Relaxed surfaces of U2ZnIr3 (P63/mmc)

Miller indices refer to the conventional cell with roughly a = 5.5 Å, c = 8.0 Å. A slab's termination, or an adsorbate's site, needn't be the most stable one. Unless it was free, the lattice is the bulk crystal's, which may come from another functional.

A (0001) slab (24 Ir, 16 U and 8 Zn atoms, net moment 10.4 μB), relaxed in r2SCAN:
48
Lattice="5.5842 0 0 0 9.6721 0 0 0 30.9274" pbc="T T F"
Zn 0 9.665 7.643
U 2.792 8.033 8.478
U 0 3.242 8.557
Ir 1.438 0.852 9.61
Ir 4.146 0.852 9.61
Ir 0 7.993 9.61
Ir 2.792 3.203 9.675
Ir 1.367 5.636 9.668
Ir 4.217 5.636 9.668
U 0 3.223 11.222
U 2.792 8.067 11.179
Zn 0 0 11.505
Zn 2.792 4.84 11.576
U 2.792 1.624 11.983
U 0 6.446 11.98
Ir 0 1.631 13.487
Ir 1.372 4.014 13.526
Ir 4.212 4.014 13.526
Ir 2.792 6.482 13.516
Ir 1.419 8.854 13.473
Ir 4.166 8.854 13.473
U 2.792 1.609 14.799
U 0 6.45 14.815
Zn 0 9.659 15.445
Zn 2.792 4.849 15.482
U 0 3.227 16.129
U 2.792 8.058 16.113
Ir 1.42 0.822 17.401
Ir 4.165 0.822 17.401
Ir 2.792 3.205 17.44
Ir 0 8.026 17.412
Ir 1.373 5.655 17.455
Ir 4.211 5.655 17.455
U 0 3.212 18.944
U 2.792 8.062 18.947
Zn 2.792 4.836 19.422
Zn 0 9.668 19.351
U 2.792 1.614 19.706
U 0 6.441 19.749
Ir 0 1.633 21.253
Ir 1.354 3.984 21.318
Ir 4.23 3.984 21.318
Ir 2.792 6.515 21.318
Ir 1.425 8.873 21.259
Ir 4.159 8.873 21.259
U 2.792 1.594 22.37
U 0 6.475 22.45
Zn 2.792 4.843 23.285

A (0001) slab (12 Ir, 8 U and 4 Zn atoms, net moment 11.1 μB), relaxed in r2SCAN with the first 10 atoms held:
24
Lattice="5.5842 0 0 -2.7921 4.836 0 0 0 30.3437" pbc="T T F"
U 2.792 1.612 12.171
Ir 0 1.654 13.525
Ir -1.36 4.009 13.525
Ir 1.36 4.009 13.525
U 2.792 1.612 14.88
Zn 0 0 15.464
U 0 3.224 16.047
Ir 1.432 0.827 17.402
Ir 4.152 0.827 17.402
Ir 2.792 3.182 17.402
Zn 0 0 7.729
U 0 3.224 8.486
Ir 1.452 0.838 9.686
Ir 4.132 0.838 9.686
Ir 2.792 3.159 9.686
U 0 3.224 11.18
Zn 0 0 11.564
U 0 3.224 18.927
Zn 0 0 19.352
U 2.792 1.612 19.699
Ir 0 1.641 21.258
Ir -1.371 4.015 21.258
Ir 1.371 4.015 21.258
U 2.792 1.612 22.344

A (10-12) slab (24 Ir, 16 U and 8 Zn atoms, net moment 34.1 μB), relaxed in r2SCAN:
48
Lattice="5.5842 0 0 0 12.3963 0 0 0 27.4221" pbc="T T F"
U 0 2.218 7.989
U 2.792 8.95 8.592
Ir 1.369 11.63 8.617
Ir 4.215 11.63 8.617
Zn 0 7.226 8.73
Zn 2.792 1.245 9.02
Ir 0 4.823 9.033
Ir 0 9.572 9.491
U 2.792 5.386 9.638
Ir 1.384 2.891 10.348
Ir 4.2 2.891 10.348
U 0 0.24 10.681
U 2.792 10.614 10.82
Ir 1.427 7.669 10.983
Ir 4.157 7.669 10.983
Ir 2.792 1.012 11.797
U 0 5.231 11.785
Zn 0 9.532 12.044
Zn 2.792 3.565 12.328
U 0 1.924 12.848
Ir 2.792 6.088 12.769
Ir 1.414 11.426 13.081
Ir 4.171 11.426 13.081
U 2.792 8.698 13.521
U 0 6.928 13.902
Ir 1.378 4.2 14.341
Ir 4.206 4.2 14.341
U 2.792 1.306 14.574
Ir 0 9.538 14.654
Zn 0 12.061 15.094
Zn 2.792 6.094 15.378
Ir 0 2.218 15.626
U 2.792 10.395 15.638
Ir 1.365 7.957 16.439
Ir 4.219 7.957 16.439
U 0 5.012 16.602
U 2.792 2.99 16.741
Ir 1.408 0.339 17.074
Ir 4.176 0.339 17.074
U 0 10.24 17.784
Ir 2.792 6.054 17.931
Zn 0 1.985 18.402
Ir 2.792 10.803 18.39
Zn 2.792 8.4 18.692
Ir 1.423 3.996 18.805
Ir 4.161 3.996 18.805
U 0 6.676 18.83
U 2.792 1.012 19.433

A (10-11) slab (36 Ir, 24 U and 12 Zn atoms, net moment 50.7 μB), relaxed in r2SCAN:
72
Lattice="5.5842 0 0 0 18.2765 0 0 0 27.73" pbc="T T F"
Zn 0 3.411 7.769
U 2.792 6.85 8.346
U 0 15.556 8.369
Ir 0 1.02 8.504
Ir 2.792 10.732 8.675
U 2.792 1.761 8.756
U 0 10.883 8.762
Ir 1.445 13.328 9.362
Ir 4.139 13.328 9.362
Ir 1.444 4.569 9.504
Ir 4.14 4.569 9.504
Zn 0 6.601 9.645
Zn 2.792 15.474 9.573
Ir 1.348 17.514 10.016
Ir 4.237 17.514 10.016
Ir 1.435 8.638 10.055
Ir 4.15 8.638 10.055
U 0 2.196 10.75
U 2.792 11.238 11.06
Ir 2.792 3.208 11.401
Ir 0 12.351 11.428
U 2.792 6.229 11.511
U 0 15.204 11.459
Zn 2.792 0.668 11.658
Zn 0 9.817 11.822
Ir 2.792 16.403 12.094
U 0 4.463 12.24
Ir 0 7.321 12.18
U 2.792 13.626 12.255
U 0 17.638 12.736
U 2.792 8.496 12.954
Ir 1.372 1.884 13.469
Ir 4.212 1.884 13.469
Ir 1.411 11.062 13.553
Ir 4.174 11.062 13.553
Zn 2.792 4.02 13.865
Zn 0 13.158 13.865
Ir 1.411 15.253 14.177
Ir 4.174 15.253 14.177
Ir 1.372 6.155 14.261
Ir 4.212 6.155 14.261
U 2.792 17.82 14.776
U 0 8.678 14.994
Ir 0 0.718 15.55
U 0 3.576 15.49
U 2.792 12.69 15.475
Ir 2.792 9.913 15.636
Zn 0 16.499 15.908
Zn 2.792 7.371 16.072
U 2.792 1.81 16.22
Ir 2.792 4.831 16.329
U 0 11.112 16.271
Ir 0 13.965 16.302
U 2.792 15.078 16.67
U 0 5.843 16.98
Ir 1.348 8.801 17.714
Ir 4.237 8.801 17.714
Ir 1.435 17.678 17.675
Ir 4.15 17.678 17.675
Zn 0 1.438 18.085
Ir 1.444 3.47 18.226
Ir 4.14 3.47 18.226
Zn 2.792 10.841 18.157
Ir 1.445 12.988 18.368
Ir 4.139 12.988 18.368
U 2.792 6.279 18.974
U 0 15.433 18.968
Ir 2.792 15.584 19.055
Ir 0 7.019 19.226
U 2.792 1.19 19.384
U 0 10.76 19.361
Zn 0 4.629 19.961

A (11-22) slab (30 Ir, 20 U and 10 Zn atoms, net moment 44.6 μB), relaxed in r2SCAN:
60
Lattice="9.5553 0 0 0 9.6721 0 0 0 26.7483" pbc="T T F"
Ir 8.981 6.462 8.245
Zn 6.165 0.008 8.594
U 0.728 1.584 8.558
U 5.582 3.213 8.566
Zn 1.433 4.85 8.56
U 6.423 6.428 8.798
Ir 8.721 9 8.829
Ir 3.934 5.767 8.924
Ir 8.646 3.906 9.021
Ir 3.885 0.866 9.12
U 1.849 8.077 9.187
Ir 2.825 3.239 9.955
Ir 7.604 1.604 10.06
U 4.214 8.083 10.782
U 8.907 6.444 10.87
Ir 6.924 8.661 10.902
Ir 6.956 4.05 11.084
Zn 4.534 4.76 11.124
Ir 2.16 5.734 11.057
Zn 9.283 0.016 11.162
Ir 2.099 0.919 11.154
U 5.005 1.6 11.407
U 0.25 3.243 11.396
Ir 6.123 6.428 12.279
Ir 1.397 8.083 12.258
U 7.401 1.677 13.074
U 2.629 3.206 13.136
Ir 0.672 5.678 13.347
Ir 5.507 8.9 13.28
Zn 3.028 0 13.374
Ir 5.385 3.994 13.401
Zn 7.806 4.836 13.374
Ir 0.55 0.772 13.469
U 3.428 6.466 13.612
U 8.211 7.995 13.675
Ir 4.66 1.589 14.491
Ir 9.489 3.244 14.469
U 1.052 8.072 15.341
U 5.807 6.429 15.353
Zn 1.523 4.912 15.624
Ir 3.958 8.753 15.595
Zn 6.329 9.656 15.587
Ir 3.896 3.938 15.692
Ir 8.656 5.622 15.664
Ir 8.689 1.011 15.846
U 6.705 3.228 15.878
U 1.843 1.589 15.966
Ir 8.008 8.068 16.688
Ir 3.232 6.433 16.794
U 4.207 1.595 17.561
Ir 2.171 8.806 17.628
Ir 6.966 5.766 17.728
Ir 2.123 3.905 17.825
Ir 6.891 0.672 17.919
U 9.189 3.244 17.951
Zn 4.623 4.823 18.189
U 0.475 6.459 18.183
U 5.329 8.089 18.19
Zn 9.447 9.664 18.155
Ir 6.631 3.21 18.503

A (10-13) slab (30 Ir, 20 U and 10 Zn atoms, net moment 44.4 μB), relaxed in r2SCAN with the first 19 atoms held:
60
Lattice="5.5842 0 0 2.7921 16.4501 0 0 0 26.6077" pbc="T T F"
U 2.792 11.038 11.264
Ir 4.152 13.828 11.309
Ir 7.016 13.828 11.309
U 2.792 0.13 11.374
Ir 5.584 4.199 12.059
Zn 2.792 7.92 12.269
Ir 5.584 11.64 12.478
Ir 1.432 2.012 13.228
Ir 4.152 2.012 13.228
U 2.792 15.709 13.164
U 2.792 4.801 13.274
Zn 5.584 14.012 13.409
U 5.584 6.773 13.544
Ir 4.224 9.563 13.589
Ir 6.944 9.563 13.589
U 2.792 12.315 13.654
Ir 5.584 16.384 14.339
Zn 5.584 3.655 14.548
Ir 2.792 7.375 14.758
Zn 2.792 16.329 7.564
Ir 2.792 3.622 8.346
Zn 2.792 6.054 8.643
U 5.584 7.814 8.724
U 2.792 13.247 8.756
U 5.584 15.41 8.844
Ir 1.446 1.426 9.042
Ir 4.138 1.426 9.042
U 5.584 4.109 9.039
Ir 4.161 10.453 9.029
Ir 7.007 10.453 9.029
Ir 2.792 8.314 9.723
Zn 5.584 12.362 9.793
Ir 2.792 15.825 10.14
U 2.792 3.584 10.889
Ir 1.353 6.242 10.881
Ir 4.231 6.242 10.881
Zn 5.584 1.795 11.103
U 5.584 9.124 11.144
U 5.584 11.396 15.328
U 5.584 0.492 15.54
Ir 4.174 14.2 15.515
Ir 6.994 14.2 15.515
U 2.792 2.425 15.664
Zn 2.792 9.846 15.682
Ir 1.437 5.332 15.931
Ir 4.147 5.332 15.931
U 5.584 8.015 15.925
Ir 2.792 12.289 16.912
Zn 5.584 15.687 17.023
Ir 5.584 3.259 17.093
U 2.792 7.472 17.744
Ir 4.23 10.164 17.697
Ir 6.938 10.164 17.697
Ir 1.356 1.109 17.795
Ir 4.228 1.109 17.795
U 5.584 12.607 17.859
U 2.792 14.778 18.018
U 2.792 3.75 18.076
Zn 5.584 5.538 18.16
Ir 5.584 7.982 18.462

A (11-23) slab (36 Ir, 24 U and 12 Zn atoms, net moment 52.3 μB), relaxed in r2SCAN with the first 29 atoms held:
72
Lattice="9.6721 0 0 4.836 11.4141 0 0 0 26.7757" pbc="T T F"
U 3.224 5.664 11.433
Ir 6.49 1.901 11.479
Ir 5.663 7.582 11.503
Ir 10.499 7.635 11.454
U 8.06 9.553 11.525
Zn 4.836 9.95 11.953
Ir 8.845 0.903 12.403
Ir 8.018 6.584 12.427
U 11.284 10.346 12.381
Ir 4.009 0.85 12.452
U 1.612 2.822 12.473
Zn 4.836 3.218 12.901
U 8.06 3.615 13.33
Ir 10.499 5.533 13.4
Ir 5.663 5.586 13.351
U 3.224 7.504 13.421
Ir 6.49 11.267 13.376
Zn 9.672 7.901 13.85
Ir 3.182 4.535 14.324
U 6.448 8.297 14.278
Ir 13.681 10.216 14.348
Ir 8.845 10.268 14.299
U 6.448 0.773 14.37
Zn 9.672 1.169 14.798
U 3.224 1.566 15.227
Ir 10.499 3.537 15.248
Ir 5.663 3.484 15.297
U 8.06 5.455 15.318
Ir 11.326 9.218 15.272
U 3.099 2.561 7.857
Ir 1.4 0.446 8.117
Zn 9.618 2.541 8.082
Ir 8.782 5.067 8.739
U 11.409 6.871 8.701
U 6.551 3.226 8.765
Ir 4.09 5.006 8.89
Zn 4.909 7.34 8.858
Ir 8.186 10.132 8.857
U 8.116 7.533 8.994
Ir 11.262 3.999 9.576
Ir 5.735 9.609 9.624
U 13.02 11.303 9.558
Ir 10.604 9.642 9.748
Zn 4.95 0.584 9.78
U 1.57 1.017 10.549
Ir 3.974 2.81 10.503
Ir 12.939 8.502 10.511
Ir 8.825 2.88 10.558
U 6.444 5.036 10.745
Zn 9.66 5.276 11.044
Zn 4.809 5.852 15.715
U 11.296 6.111 16.022
Ir 8.076 2.627 16.244
Ir 4.005 8.24 16.196
Ir 8.863 8.255 16.25
U 6.463 10.1 16.204
Zn 9.788 10.516 16.926
Ir 5.734 1.474 16.986
Ir 0.862 1.477 17.147
Ir 6.453 7.171 17.116
U 13.014 11.248 17.196
U 3.101 3.555 17.389
Ir 3.323 0.82 17.81
Zn 9.576 3.671 18.007
Ir 8.876 6.116 17.969
U 11.396 8.027 17.966
U 6.403 4.348 18.056
Ir 4.104 6.08 18.089
Ir 6.187 10.64 18.646
Zn 4.77 8.558 18.68
Ir 11.328 5.364 18.751
U 7.93 8.542 18.913
